Relaxed structures from a DFT study of these cases:
- a 2-atom Al cluster on monolayer 1T-PtSe2
- a single Al adatom on monolayer 1T-PtSe2
- a 3-atom Al cluster on monolayer 1T-PtSe2
- a 4-atom Al cluster on monolayer 1T-PtSe2
- a 5-atom Al cluster on monolayer 1T-PtSe2
- a 6-atom Al cluster on monolayer 1T-PtSe2

They can include metastable forms and reference structures, such as a clean host or a free molecule. Learned potentials proposed many of the starting structures, and made any amorphous part.

A slab (Al6Pt16Se32), relaxed in PBEsol:
54
Lattice="14.8016 0 0 7.4008 12.8186 0 0 0 21.2933" pbc="T T F"
Se 5.55 5.843 1.856
Se 8.818 11.5 1.856
Se 17.087 11.499 1.855
Se 3.732 2.119 1.967
Se 7.369 2.118 1.968
Se 7.374 8.562 2.036
Se 18.531 8.561 2.036
Se 20.352 11.718 2.036
Se 12.952 11.787 1.967
Se 11.12 2.108 2.067
Se 14.783 2.108 2.066
Se 12.951 5.341 2.057
Se 9.236 5.371 2.067
Se 16.667 5.372 2.067
Se 11.067 8.544 2.066
Se 14.836 8.544 2.067
Pt 3.75 0.029 3.217
Pt 7.351 0.029 3.22
Pt 5.551 3.147 3.219
Pt 1.856 3.201 3.308
Pt 9.245 3.201 3.309
Pt 5.551 9.614 3.346
Pt 12.952 9.621 3.308
Pt 12.952 3.202 3.362
Pt 11.099 6.411 3.362
Pt 14.804 6.411 3.362
Pt 7.398 6.483 3.384
Pt 18.504 6.483 3.385
Pt 9.186 9.579 3.384
Pt 16.717 9.579 3.384
Pt 18.565 12.779 3.384
Pt 22.14 12.78 3.384
Se 1.935 1.037 4.513
Se 9.167 1.038 4.515
Se 3.769 4.215 4.515
Se 7.332 4.216 4.515
Se 11.117 10.771 4.513
Se 14.786 10.77 4.515
Se 11.094 4.269 4.642
Se 14.809 4.269 4.642
Se 12.951 7.486 4.642
Se 12.952 1.101 4.724
Se 5.551 7.526 4.688
Se 9.279 7.461 4.723
Se 16.623 7.461 4.724
Se 7.359 10.658 4.688
Se 18.544 10.658 4.688
Se 5.546 1.067 5.733
Al 3.004 1.073 6.803
Al 8.096 1.074 6.803
Al 4.269 3.27 6.803
Al 6.826 3.268 6.801
Al 11.68 11.675 6.805
Al 14.215 11.68 6.8

A slab (Al6Pt16Se32), relaxed in rev-vdW-DF2:
54
Lattice="14.8747 0 0 7.4374 12.8819 0 0 0 21.3984" pbc="T T F"
Se 3.738 2.136 1.94
Se 7.418 2.136 1.939
Se 5.579 5.69 1.902
Se 9.018 11.647 1.902
Se 17.014 11.648 1.902
Se 13.015 11.83 1.94
Se 11.172 2.121 2.04
Se 14.859 2.121 2.04
Se 9.282 5.394 2.04
Se 13.016 5.368 2.038
Se 16.748 5.394 2.04
Se 7.414 8.601 2.032
Se 11.126 8.587 2.04
Se 14.905 8.587 2.04
Se 18.617 8.601 2.033
Se 20.452 11.781 2.032
Pt 3.747 0.017 3.207
Pt 7.408 0.017 3.207
Pt 5.578 3.187 3.207
Pt 1.861 3.22 3.313
Pt 9.295 3.22 3.313
Pt 13.015 9.663 3.313
Pt 13.015 3.216 3.371
Pt 11.152 6.443 3.37
Pt 14.879 6.443 3.371
Pt 7.43 6.491 3.389
Pt 18.601 6.491 3.389
Pt 9.249 9.643 3.389
Pt 16.781 9.643 3.388
Pt 5.578 9.661 3.377
Pt 18.633 12.85 3.389
Pt 22.273 12.85 3.388
Se 1.946 1.06 4.585
Se 9.21 1.06 4.584
Se 3.774 4.226 4.585
Se 7.382 4.226 4.584
Se 11.188 10.817 4.585
Se 14.843 10.817 4.584
Se 13.016 1.093 4.744
Se 11.148 4.29 4.684
Se 14.883 4.289 4.684
Se 5.578 7.544 4.73
Se 9.314 7.505 4.744
Se 13.015 7.524 4.684
Se 16.718 7.505 4.744
Se 7.411 10.72 4.73
Se 18.619 10.72 4.73
Se 5.579 1.074 5.862
Al 2.994 1.081 6.95
Al 8.167 1.08 6.952
Al 4.279 3.312 6.952
Al 6.877 3.309 6.95
Al 11.728 11.712 6.952
Al 14.303 11.713 6.951

A slab (Al6Pt16Se32), relaxed in PBEsol:
54
Lattice="14.8016 0 0 7.4008 12.8186 0 0 0 21.2933" pbc="T T F"
Se 18.721 8.387 1.806
Se 7.508 8.48 1.842
Se 20.605 11.633 1.795
Se 9.271 11.732 1.936
Se 5.578 5.307 1.965
Se 9.301 5.29 1.953
Se 12.986 5.329 2.026
Se 11.18 8.526 1.952
Se 11.021 2.094 2.133
Se 14.776 2.138 2.05
Se 3.679 2.156 2.066
Se 16.636 5.372 2.062
Se 7.37 2.093 2.155
Se 14.796 8.643 2.153
Se 12.979 11.8 2.153
Se 16.576 11.79 2.28
Pt 7.443 6.391 3.215
Pt 5.694 9.531 3.151
Pt 9.284 9.583 3.202
Pt 3.655 0.021 3.345
Pt 12.916 3.209 3.347
Pt 3.761 6.39 3.299
Pt 11.123 6.398 3.277
Pt 16.783 9.556 3.28
Pt 18.621 12.733 3.265
Pt 7.449 12.775 3.285
Pt 5.508 3.229 3.368
Pt 16.618 3.226 3.352
Pt 9.207 3.258 3.389
Pt 14.78 6.444 3.362
Pt 12.875 9.633 3.399
Pt 7.295 0.06 3.591
Se 5.641 7.46 4.533
Se 9.26 7.475 4.524
Se 18.738 10.549 4.536
Se 7.463 10.614 4.524
Se 13.018 1.039 4.636
Se 1.816 1.074 4.631
Se 3.67 4.3 4.647
Se 11.09 4.314 4.638
Se 14.766 4.291 4.634
Se 12.904 7.472 4.648
Se 10.995 10.718 4.649
Se 7.329 4.317 4.681
Se 16.709 7.444 4.656
Se 5.365 1.181 4.948
Se 8.955 1.376 4.982
Se 14.347 10.815 5.012
Al 16.524 9.834 5.77
Al 18.296 12.813 5.776
Al 7.228 1.773 6.681
Al 13.288 12.171 6.785
Al 16.222 12.029 7.235
Al 7.096 0.332 8.818

A slab (Al6Pt16Se32), relaxed in rev-vdW-DF2:
54
Lattice="14.8747 0 0 7.4374 12.8819 0 0 0 21.3984" pbc="T T F"
Se 18.825 8.406 1.755
Se 7.548 8.515 1.786
Se 20.722 11.696 1.753
Se 5.59 5.324 1.941
Se 9.353 5.305 1.918
Se 11.246 8.569 1.916
Se 9.299 11.794 1.897
Se 14.848 2.153 2.048
Se 13.06 5.349 2.013
Se 11.085 2.099 2.126
Se 3.707 2.164 2.082
Se 16.714 5.395 2.058
Se 14.876 8.683 2.143
Se 7.398 2.103 2.158
Se 13.043 11.871 2.156
Se 16.664 11.845 2.285
Pt 5.728 9.575 3.123
Pt 7.477 6.423 3.201
Pt 9.326 9.63 3.187
Pt 3.782 6.42 3.31
Pt 11.179 6.43 3.276
Pt 16.869 9.6 3.302
Pt 7.488 12.835 3.296
Pt 18.713 12.795 3.296
Pt 3.666 0.016 3.378
Pt 12.98 3.227 3.378
Pt 16.701 3.241 3.381
Pt 5.538 3.255 3.409
Pt 9.255 3.277 3.402
Pt 14.85 6.475 3.389
Pt 12.936 9.68 3.41
Pt 7.326 0.066 3.63
Se 9.302 7.514 4.541
Se 7.495 10.657 4.546
Se 5.675 7.505 4.554
Se 18.849 10.588 4.571
Se 1.819 1.073 4.69
Se 13.089 1.05 4.715
Se 3.686 4.33 4.711
Se 11.139 4.347 4.684
Se 14.84 4.313 4.696
Se 7.381 4.374 4.71
Se 12.955 7.51 4.692
Se 16.787 7.471 4.727
Se 11.025 10.747 4.675
Se 8.996 1.408 5.049
Se 5.395 1.2 5.079
Se 14.39 10.863 5.08
Al 10.952 0.016 5.808
Al 16.576 9.867 5.786
Al 7.278 1.758 6.784
Al 13.383 12.217 6.905
Al 16.385 12.025 7.342
Al 7.211 0.296 8.944
